Relaxed structures: InAs/In0.625Al0.375As on In0.625Al0.375As(001)

Each layer is strained to the substrate's lattice, and an alloy is one quasirandom cell.

A superlattice of the two layers (Al7As48In41), relaxed in r2SCAN:
96
Lattice="8.3835 0 0 0 8.3835 0 0 0 36.5475" pbc="T T T"
In 0.011 0 0.831
In 4.182 0 0.881
In 0.013 4.192 0.878
In 4.182 4.192 0.888
As 2.083 0 2.427
As 6.302 0 2.406
As 2.094 4.192 2.448
As 6.292 4.192 2.424
In 2.093 2.09 3.992
In 6.293 2.091 3.976
In 2.093 6.293 3.992
In 6.293 6.293 3.976
As 4.197 2.093 5.537
As 8.38 2.095 5.544
As 4.197 6.29 5.537
As 8.38 6.289 5.544
In 4.195 0 7.098
In 8.382 0 7.1
In 4.194 4.192 7.095
In 8.382 4.192 7.099
As 2.096 0 8.652
As 6.289 0 8.655
As 2.096 4.192 8.655
As 6.289 4.192 8.658
In 2.093 2.093 10.211
In 6.291 2.093 10.212
In 2.093 6.29 10.211
In 6.291 6.29 10.212
As 0 2.085 11.777
As 4.192 2.093 11.761
As 0 6.299 11.777
As 4.192 6.291 11.761
In 4.194 0 13.32
In 4.194 4.192 13.309
In 8.382 4.192 13.317
In 8.382 0 13.358
As 2.116 0 14.897
As 6.267 0 14.905
As 2.1 4.192 14.861
As 6.284 4.192 14.868
In 2.119 2.112 16.434
In 6.264 2.112 16.445
In 2.119 6.271 16.434
In 6.264 6.271 16.445
As 0.005 2.093 17.957
As 4.185 2.19 18.042
As 4.186 6.193 18.042
As 0.005 6.29 17.957
In 0.01 0 19.509
In 4.182 0 19.5
In 0.009 4.192 19.504
Al 4.181 4.192 19.467
As 2.215 4.192 20.942
As 6.167 4.192 20.902
As 6.285 0 21.036
As 2.098 0 21.074
In 6.247 2.138 22.52
In 6.247 6.246 22.52
In 2.138 2.137 22.572
In 2.138 6.247 22.572
As 8.359 2.208 24.05
As 8.359 6.175 24.051
As 4.22 2.097 24.173
As 4.22 6.287 24.173
Al 4.231 0 25.493
In 8.33 0 25.483
Al 4.228 4.192 25.486
Al 8.339 4.192 25.478
As 2.092 4.192 26.716
As 2.198 0 26.834
As 6.282 4.192 26.902
As 6.168 0 27.018
In 2.135 2.136 28.32
Al 6.252 2.131 28.317
In 2.135 6.247 28.32
Al 6.252 6.253 28.317
As 8.282 2.098 29.687
As 8.282 6.285 29.687
As 4.299 2.214 29.815
As 4.299 6.17 29.815
In 4.233 0 31.244
In 8.342 0 31.24
In 8.344 4.192 31.249
Al 4.233 4.192 31.277
As 2.094 0 32.74
As 2.19 4.192 32.657
As 6.289 0 32.837
As 6.192 4.192 32.75
In 2.116 2.119 34.271
In 6.273 2.12 34.341
In 2.116 6.265 34.271
In 6.273 6.263 34.341
As 0.022 2.118 35.841
As 0.022 6.265 35.841
As 4.173 2.1 35.881
As 4.173 6.284 35.881
